Relaxed structures from a DFT study of interstitial W at the Frank partial of interstitial type in Si (Fd-3m)

They can include metastable forms and reference structures, such as a clean host or a free molecule. Learned potentials proposed many of the starting structures, and made any amorphous part.

The defect in the dipole's cell (Si624W, charge +2), relaxed in r2SCAN with forces of up to 0.13 eV/Å left:
625
Lattice="20.0514 -20.3168 -0.0005 20.2121 20.3168 -0.0013 0 0 15.3992" pbc="T T T"
Si 25.36 -12.41 0.015
Si 25.372 -10.069 0.048
Si 18.653 -9.757 0.017
Si 14.142 -9.127 0.005
Si 20.901 -9.021 0.033
Si 14.146 -6.744 0.041
Si 25.587 6.783 0.022
Si 18.805 9.017 0.031
Si 21.053 9.767 0.01
Si 14.335 12.397 0.018
Si 27.657 -9.552 0.089
Si 27.649 -7.174 0.095
Si 20.915 -6.674 0.067
Si 29.921 -6.633 0.096
Si 23.193 -6.006 0.081
Si 16.381 -5.886 0.062
Si 29.951 -4.257 0.097
Si 23.219 -3.637 0.113
Si 16.388 -3.509 0.109
Si 25.506 -2.966 0.119
Si 11.802 -2.802 0.117
Si 18.666 -2.737 0.113
Si 21.055 2.745 0.107
Si 28.076 3.002 0.055
Si 23.34 3.524 0.089
Si 16.462 3.602 0.125
Si 23.351 5.906 0.052
Si 16.505 5.977 0.088
Si 9.783 6.548 0.122
Si 18.785 6.666 0.066
Si 12.049 7.126 0.107
Si 12.046 9.504 0.088
Si 14.326 10.051 0.051
Si 25.377 -0.561 0.186
Si 18.712 -0.366 0.173
Si 27.626 0.049 0.205
Si 20.988 0.373 0.163
Si 14.174 2.891 0.156
Si 9.761 4.154 0.17
Si 14.178 0.473 0.269
Si 11.914 -0.292 0.422
Si 8.287 -1.334 1.471
Si 5.998 -1.136 1.6
Si 33.714 1.148 1.645
Si 33.664 -1.116 1.679
Si 5.941 1.125 1.659
W 29.042 1.217 1.728
Si 31.469 1.546 1.724
Si 3.829 1.951 1.748
Si 22.064 18.347 1.74
Si 19.727 -19.149 1.767
Si 6.381 -4.758 1.841
Si 8.5 -3.628 1.841
Si 35.791 -1.938 1.757
Si 37.793 1.987 1.759
Si 22.122 16.005 1.837
Si 19.914 19.157 1.764
Si 24.117 -16.068 1.874
Si 17.566 -15.988 1.851
Si 19.762 -15.203 1.864
Si 26.445 -13.263 1.94
Si 13.116 -13.129 1.88
Si 19.76 -12.872 1.902
Si 15.299 -12.192 1.898
Si 21.994 -12.151 1.92
Si 15.292 -9.84 1.929
Si 10.826 -9.537 1.896
Si 17.519 -9.004 1.947
Si 10.861 -7.164 1.89
Si 33.318 -4.728 1.899
Si 35.612 -4.245 1.873
Si 31.235 3.858 1.889
Si 6.363 4.73 1.898
Si 33.379 4.871 1.86
Si 28.875 7.27 1.896
Si 22.204 9.027 1.936
Si 28.899 9.647 1.897
Si 24.43 9.887 1.915
Si 17.704 12.152 1.916
Si 24.434 12.247 1.883
Si 19.938 12.881 1.895
Si 26.612 13.232 1.866
Si 13.249 13.257 1.942
Si 19.929 15.212 1.857
Si 28.745 -10.46 2.019
Si 22.013 -9.817 1.956
Si 24.29 -9.202 1.976
Si 31.007 -7.528 2.022
Si 24.306 -6.84 2.005
Si 17.527 -6.645 1.984
Si 26.59 -6.239 2.025
Si 12.987 -6.012 1.971
Si 19.788 -5.882 1.998
Si 12.971 -3.581 2.032
Si 19.815 -3.52 2.033
Si 22.104 -2.801 2.044
Si 15.234 -2.73 2.042
Si 24.517 2.723 2.002
Si 19.901 3.527 2.028
Si 26.789 3.606 1.959
Si 19.93 5.89 1.992
Si 26.775 6.089 1.952
Si 13.117 6.196 2.036
Si 22.194 6.664 1.97
Si 15.396 6.822 2.01
Si 8.699 7.479 2.033
Si 15.415 9.186 1.977
Si 17.689 9.816 1.953
Si 10.962 10.415 2.017
Si 26.613 -3.833 2.053
Si 28.941 -3.358 2.089
Si 22.122 -0.424 2.094
Si 24.391 0.328 2.125
Si 17.577 0.422 2.107
Si 17.609 2.797 2.052
Si 10.796 3.15 2.13
Si 13.077 3.792 2.072
Si 15.309 -0.338 2.166
Si 10.872 0.716 2.423
Si 29.027 -1.035 2.588
Si 8.816 -0.067 3.335
Si 5.017 -1.924 3.547
Si 32.509 -1.553 3.623
Si 30.887 0.204 3.567
Si 7.139 1.593 3.58
Si 34.646 1.969 3.606
Si 20.741 -18.345 3.697
Si 2.858 -1.162 3.655
Si 36.804 -1.139 3.682
Si 2.828 1.151 3.673
Si 36.796 1.176 3.679
Si 18.895 18.354 3.691
Si 20.832 -16.003 3.785
Si 23.05 -15.27 3.802
Si 16.49 -15.21 3.786
Si 23.082 -12.957 3.842
Si 16.448 -12.888 3.821
Si 18.66 -12.092 3.833
Si 11.977 -10.18 3.825
Si 7.574 -7.678 3.799
Si 9.71 -6.521 3.806
Si 5.175 -4.213 3.757
Si 9.726 -4.133 3.789
Si 32.247 -3.862 3.825
Si 28.031 2.847 3.849
Si 7.446 3.875 3.82
Si 30.016 4.301 3.826
Si 34.533 4.263 3.782
Si 30.021 6.672 3.834
Si 32.162 7.783 3.814
Si 25.595 9.185 3.84
Si 27.743 10.274 3.822
Si 21.052 12.108 3.822
Si 23.263 12.918 3.804
Si 16.613 12.957 3.839
Si 23.221 15.241 3.766
Si 16.635 15.273 3.8
Si 18.851 16.01 3.778
Si 25.362 -12.406 3.866
Si 25.376 -10.064 3.9
Si 18.659 -9.752 3.869
Si 27.661 -9.543 3.94
Si 14.138 -9.133 3.859
Si 20.907 -9.013 3.885
Si 14.144 -6.748 3.893
Si 20.927 -6.663 3.918
Si 23.207 -5.986 3.933
Si 16.38 -5.887 3.913
Si 21.065 2.745 3.948
Si 23.356 3.52 3.926
Si 23.354 5.903 3.892
Si 16.506 5.977 3.937
Si 18.785 6.666 3.914
Si 25.587 6.783 3.874
Si 18.805 9.018 3.88
Si 12.046 9.505 3.941
Si 21.053 9.766 3.858
Si 14.326 10.05 3.901
Si 14.336 12.396 3.867
Si 27.658 -7.163 3.953
Si 29.932 -6.622 3.976
Si 29.955 -4.243 4.034
Si 23.245 -3.613 3.964
Si 16.389 -3.51 3.959
Si 25.536 -2.919 3.986
Si 11.802 -2.802 3.967
Si 18.668 -2.736 3.963
Si 25.555 -0.507 4.042
Si 18.718 -0.366 4.023
Si 20.996 0.373 4.013
Si 14.175 2.89 4.005
Si 16.463 3.602 3.974
Si 9.76 4.154 4.021
Si 9.783 6.549 3.973
Si 12.049 7.126 3.958
Si 14.178 0.472 4.118
Si 27.85 0.216 4.19
Si 11.914 -0.293 4.271
Si 8.281 -1.334 5.322
Si 5.991 -1.136 5.453
Si 5.935 1.125 5.511
Si 33.692 1.17 5.521
Si 31.413 1.42 5.514
Si 19.73 -19.15 5.621
Si 35.814 -1.943 5.612
Si 33.705 -1.093 5.567
Si 3.821 1.95 5.603
Si 37.797 1.986 5.618
Si 22.061 18.346 5.59
Si 19.91 19.156 5.614
Si 24.116 -16.069 5.724
Si 17.569 -15.988 5.706
Si 19.764 -15.202 5.716
Si 13.104 -13.169 5.736
Si 10.818 -9.545 5.748
Si 10.86 -7.17 5.741
Si 6.38 -4.756 5.692
Si 35.621 -4.247 5.726
Si 8.499 -3.627 5.691
Si 31.211 3.724 5.731
Si 6.362 4.73 5.748
Si 33.336 4.825 5.714
Si 24.433 12.246 5.732
Si 19.938 12.88 5.744
Si 26.61 13.235 5.719
Si 19.929 15.212 5.706
Si 22.122 16.005 5.686
Si 26.445 -13.263 5.79
Si 19.764 -12.87 5.754
Si 15.287 -12.208 5.75
Si 21.998 -12.148 5.77
Si 15.287 -9.853 5.781
Si 22.018 -9.813 5.806
Si 24.294 -9.192 5.826
Si 17.515 -9.008 5.797
Si 17.527 -6.648 5.833
Si 12.984 -6.015 5.821
Si 19.79 -5.881 5.846
Si 33.329 -4.73 5.753
Si 26.786 3.564 5.81
Si 19.932 5.89 5.839
Si 26.76 6.032 5.786
Si 22.197 6.661 5.816
Si 28.847 7.259 5.758
Si 22.205 9.025 5.784
Si 15.416 9.185 5.827
Si 28.892 9.634 5.75
Si 17.69 9.815 5.803
Si 24.431 9.885 5.765
Si 17.705 12.152 5.766
Si 13.253 13.256 5.792
Si 28.746 -10.458 5.869
Si 31.012 -7.531 5.886
Si 24.314 -6.828 5.856
Si 26.596 -6.217 5.877
Si 26.633 -3.807 5.906
Si 12.97 -3.583 5.882
Si 19.821 -3.518 5.882
Si 22.111 -2.796 5.891
Si 15.233 -2.731 5.891
Si 22.157 -0.42 5.929
Si 24.511 2.73 5.851
Si 17.612 2.798 5.898
Si 19.906 3.527 5.872
Si 13.079 3.791 5.922
Si 13.118 6.195 5.885
Si 15.397 6.822 5.86
Si 8.698 7.481 5.883
Si 10.964 10.413 5.873
Si 28.913 -3.17 5.957
Si 15.308 -0.339 6.014
Si 24.439 0.335 5.959
Si 17.576 0.422 5.954
Si 10.797 3.15 5.979
Si 28.869 -0.721 6.251
Si 10.873 0.716 6.271
Si 8.817 -0.066 7.182
Si 30.853 0.089 7.312
Si 5.007 -1.922 7.4
Si 7.14 1.594 7.428
Si 32.522 -1.579 7.494
Si 2.846 -1.162 7.511
Si 36.81 -1.141 7.544
Si 2.818 1.15 7.53
Si 36.798 1.173 7.538
Si 34.65 1.958 7.469
Si 18.898 18.353 7.547
Si 20.729 -18.347 7.558
Si 20.831 -16.005 7.637
Si 16.48 -15.214 7.635
Si 5.172 -4.21 7.607
Si 9.726 -4.134 7.639
Si 34.523 4.252 7.632
Si 27.785 12.636 7.648
Si 23.22 15.24 7.617
Si 18.854 16.009 7.629
Si 23.049 -15.27 7.652
Si 23.082 -12.957 7.691
Si 16.445 -12.893 7.67
Si 25.362 -12.404 7.715
Si 18.657 -12.093 7.682
Si 11.964 -10.206 7.673
Si 25.377 -10.061 7.748
Si 18.658 -9.753 7.718
Si 14.127 -9.147 7.707
Si 20.907 -9.011 7.733
Si 14.14 -6.758 7.741
Si 9.708 -6.522 7.655
Si 32.249 -3.874 7.677
Si 7.446 3.875 7.668
Si 29.97 4.207 7.663
Si 23.35 5.903 7.743
Si 29.999 6.596 7.668
Si 25.587 6.77 7.716
Si 32.135 7.749 7.659
Si 18.806 9.018 7.73
Si 25.596 9.172 7.687
Si 21.054 9.765 7.708
Si 27.741 10.272 7.673
Si 21.051 12.107 7.673
Si 14.339 12.395 7.718
Si 23.262 12.917 7.654
Si 16.615 12.955 7.691
Si 16.64 15.27 7.654
Si 27.663 -9.538 7.788
Si 27.658 -7.157 7.799
Si 20.928 -6.661 7.767
Si 29.922 -6.581 7.81
Si 23.207 -5.979 7.782
Si 16.376 -5.892 7.761
Si 29.94 -4.182 7.849
Si 23.249 -3.603 7.814
Si 16.387 -3.514 7.807
Si 25.535 -2.899 7.835
Si 11.801 -2.803 7.816
Si 18.667 -2.738 7.81
Si 21.004 0.373 7.847
Si 21.062 2.745 7.797
Si 27.926 2.822 7.783
Si 23.347 3.522 7.778
Si 16.466 3.602 7.823
Si 16.507 5.977 7.787
Si 9.783 6.548 7.822
Si 18.788 6.666 7.763
Si 12.05 7.122 7.808
Si 12.049 9.499 7.79
Si 14.328 10.05 7.75
Si 25.534 -0.476 7.93
Si 18.723 -0.367 7.863
Si 14.177 2.89 7.854
Si 9.761 4.153 7.869
Si 14.177 0.472 7.966
Si 11.914 -0.293 8.12
Si 27.791 0.301 8.081
Si 8.284 -1.333 9.169
Si 5.995 -1.136 9.299
Si 31.36 1.37 9.287
Si 33.708 -1.103 9.429
Si 5.94 1.125 9.36
Si 33.649 1.159 9.363
Si 3.828 1.951 9.45
Si 22.049 18.346 9.448
Si 19.711 -19.151 9.484
Si 6.379 -4.755 9.54
Si 8.498 -3.625 9.54
Si 35.815 -1.943 9.478
Si 37.771 1.98 9.487
Si 22.122 16.004 9.538
Si 19.893 19.154 9.481
Si 24.118 -16.068 9.573
Si 17.562 -15.994 9.554
Si 19.758 -15.205 9.565
Si 26.446 -13.263 9.638
Si 13.093 -13.183 9.578
Si 19.76 -12.874 9.602
Si 15.276 -12.216 9.596
Si 21.995 -12.151 9.618
Si 15.281 -9.86 9.628
Si 10.815 -9.552 9.595
Si 17.51 -9.013 9.645
Si 10.859 -7.175 9.588
Si 33.328 -4.737 9.602
Si 35.62 -4.247 9.576
Si 31.199 3.681 9.558
Si 6.363 4.73 9.597
Si 33.317 4.809 9.559
Si 28.846 7.238 9.597
Si 22.205 9.024 9.635
Si 28.893 9.617 9.593
Si 24.432 9.88 9.611
Si 17.705 12.152 9.62
Si 24.435 12.242 9.58
Si 19.938 12.88 9.596
Si 26.609 13.238 9.565
Si 13.253 13.252 9.643
Si 19.929 15.213 9.56
Si 28.745 -10.46 9.715
Si 22.014 -9.816 9.654
Si 24.29 -9.196 9.673
Si 31.008 -7.527 9.713
Si 24.309 -6.833 9.703
Si 17.523 -6.652 9.681
Si 26.589 -6.222 9.723
Si 12.982 -6.018 9.669
Si 19.785 -5.884 9.694
Si 26.625 -3.815 9.747
Si 12.97 -3.585 9.73
Si 19.813 -3.522 9.73
Si 22.1 -2.796 9.739
Si 15.232 -2.732 9.739
Si 24.484 2.741 9.719
Si 17.613 2.797 9.749
Si 19.907 3.526 9.724
Si 26.74 3.607 9.695
Si 19.932 5.889 9.69
Si 26.737 6.048 9.654
Si 13.119 6.193 9.735
Si 22.197 6.661 9.669
Si 15.398 6.822 9.71
Si 8.699 7.479 9.731
Si 15.417 9.187 9.678
Si 17.691 9.816 9.654
Si 10.963 10.415 9.712
Si 28.903 -3.177 9.798
Si 22.12 -0.42 9.785
Si 24.381 0.344 9.815
Si 17.577 0.422 9.797
Si 10.798 3.15 9.828
Si 13.08 3.79 9.771
Si 15.309 -0.339 9.86
Si 28.831 -0.73 10.075
Si 10.874 0.716 10.121
Si 8.819 -0.068 11.031
Si 30.807 0.097 11.147
Si 5.016 -1.924 11.247
Si 32.482 -1.573 11.342
Si 7.143 1.593 11.277
Si 34.571 1.943 11.335
Si 20.74 -18.346 11.402
Si 2.858 -1.162 11.356
Si 36.773 -1.142 11.424
Si 2.827 1.15 11.375
Si 36.74 1.172 11.402
Si 18.871 18.356 11.416
Si 20.832 -16.005 11.484
Si 23.05 -15.271 11.5
Si 16.472 -15.221 11.482
Si 23.08 -12.958 11.54
Si 16.439 -12.899 11.515
Si 18.652 -12.098 11.529
Si 11.964 -10.206 11.52
Si 9.709 -6.52 11.5
Si 5.174 -4.213 11.458
Si 9.726 -4.133 11.486
Si 32.243 -3.875 11.522
Si 7.447 3.876 11.518
Si 29.975 4.194 11.496
Si 34.513 4.243 11.473
Si 30.004 6.588 11.508
Si 32.135 7.749 11.501
Si 25.592 9.184 11.543
Si 27.741 10.276 11.511
Si 21.053 12.107 11.523
Si 27.785 12.638 11.492
Si 23.265 12.914 11.503
Si 16.612 12.958 11.543
Si 23.222 15.237 11.467
Si 16.635 15.274 11.506
Si 18.849 16.011 11.482
Si 25.361 -12.408 11.563
Si 25.373 -10.067 11.595
Si 18.653 -9.758 11.565
Si 27.659 -9.548 11.636
Si 14.126 -9.148 11.554
Si 20.902 -9.017 11.581
Si 27.652 -7.17 11.641
Si 14.139 -6.758 11.59
Si 20.92 -6.667 11.615
Si 29.921 -6.614 11.645
Si 23.198 -5.989 11.629
Si 16.374 -5.893 11.61
Si 27.918 2.818 11.625
Si 23.34 3.526 11.645
Si 23.347 5.908 11.601
Si 16.507 5.977 11.637
Si 18.788 6.665 11.614
Si 25.579 6.789 11.575
Si 18.806 9.016 11.58
Si 12.047 9.502 11.634
Si 21.055 9.765 11.558
Si 14.326 10.052 11.602
Si 14.335 12.398 11.572
Si 29.941 -4.231 11.662
Si 23.233 -3.614 11.66
Si 16.384 -3.515 11.657
Si 25.517 -2.918 11.673
Si 11.802 -2.803 11.665
Si 18.662 -2.74 11.659
Si 18.704 -0.368 11.716
Si 20.975 0.374 11.699
Si 21.055 2.747 11.658
Si 14.177 2.89 11.705
Si 16.465 3.601 11.673
Si 9.761 4.154 11.719
Si 9.783 6.548 11.671
Si 12.05 7.124 11.655
Si 25.484 -0.497 11.759
Si 14.181 0.472 11.816
Si 27.724 0.279 11.881
Si 11.916 -0.293 11.969
Si 8.286 -1.335 13.019
Si 5.997 -1.136 13.149
Si 5.942 1.125 13.209
Si 33.545 1.164 13.24
Si 31.23 1.351 13.217
Si 19.723 -19.151 13.321
Si 35.732 -1.926 13.35
Si 33.595 -1.097 13.321
Si 3.83 1.951 13.298
Si 37.787 1.983 13.313
Si 22.066 18.345 13.291
Si 19.916 19.155 13.319
Si 24.117 -16.068 13.423
Si 17.565 -15.991 13.399
Si 19.761 -15.205 13.412
Si 13.098 -13.175 13.42
Si 19.757 -12.875 13.45
Si 15.281 -12.213 13.442
Si 10.817 -9.543 13.44
Si 10.859 -7.168 13.434
Si 6.381 -4.758 13.391
Si 35.61 -4.239 13.426
Si 8.501 -3.627 13.389
Si 31.203 3.687 13.4
Si 6.363 4.729 13.446
Si 33.323 4.816 13.401
Si 28.854 7.256 13.432
Si 28.892 9.631 13.432
Si 24.435 12.246 13.435
Si 19.939 12.88 13.445
Si 26.612 13.233 13.414
Si 19.928 15.212 13.408
Si 22.123 16.003 13.386
Si 26.444 -13.264 13.488
Si 21.992 -12.155 13.468
Si 15.283 -9.857 13.475
Si 22.008 -9.822 13.504
Si 24.284 -9.209 13.523
Si 17.511 -9.012 13.493
Si 17.521 -6.652 13.531
Si 12.984 -6.014 13.518
Si 19.783 -5.887 13.544
Si 33.321 -4.725 13.454
Si 26.771 3.604 13.543
Si 19.93 5.89 13.543
Si 26.749 6.055 13.501
Si 22.195 6.664 13.523
Si 22.204 9.027 13.488
Si 15.416 9.185 13.527
Si 17.69 9.815 13.503
Si 24.431 9.886 13.465
Si 17.705 12.151 13.468
Si 13.246 13.259 13.497
Si 28.744 -10.462 13.565
Si 31.007 -7.537 13.558
Si 24.294 -6.849 13.55
Si 26.576 -6.255 13.569
Si 26.595 -3.855 13.582
Si 12.97 -3.582 13.58
Si 19.809 -3.525 13.581
Si 28.886 -3.285 13.598
Si 22.095 -2.804 13.589
Si 15.232 -2.731 13.59
Si 22.092 -0.425 13.629
Si 24.344 0.332 13.638
Si 24.498 2.731 13.579
Si 17.608 2.797 13.602
Si 19.9 3.527 13.579
Si 13.079 3.792 13.621
Si 13.118 6.196 13.585
Si 15.397 6.821 13.559
Si 8.698 7.478 13.581
Si 10.963 10.408 13.561
Si 15.307 -0.338 13.715
Si 17.575 0.422 13.654
Si 10.797 3.15 13.678
Si 28.739 -0.885 13.789
Si 10.875 0.716 13.971
Si 8.82 -0.068 14.882
Si 5.019 -1.924 15.097
Si 30.496 0.112 15.113
Si 7.144 1.593 15.128
Si 34.624 1.97 15.122
Si 20.741 -18.345 15.246
Si 32.319 -1.513 15.232
Si 2.861 -1.162 15.205
Si 36.805 -1.139 15.238
Si 2.828 1.15 15.223
Si 36.779 1.175 15.228
Si 18.896 18.353 15.245
Si 20.831 -16.004 15.333
Si 16.484 -15.212 15.329
Si 7.577 -7.681 15.346
Si 5.175 -4.213 15.307
Si 9.727 -4.133 15.337
Si 34.525 4.262 15.315
Si 30.064 4.362 15.338
Si 30.054 6.706 15.349
Si 32.18 7.808 15.349
Si 23.221 15.241 15.317
Si 18.849 16.009 15.329
Si 23.049 -15.271 15.351
Si 23.079 -12.959 15.39
Si 16.442 -12.891 15.364
Si 18.655 -12.096 15.379
Si 11.983 -10.164 15.367
Si 9.712 -6.522 15.352
Si 32.238 -3.847 15.375
Si 7.447 3.876 15.368
Si 25.596 9.185 15.396
Si 27.747 10.269 15.364
Si 21.052 12.108 15.373
Si 23.263 12.918 15.354
Si 16.612 12.958 15.389
Si 16.633 15.274 15.35
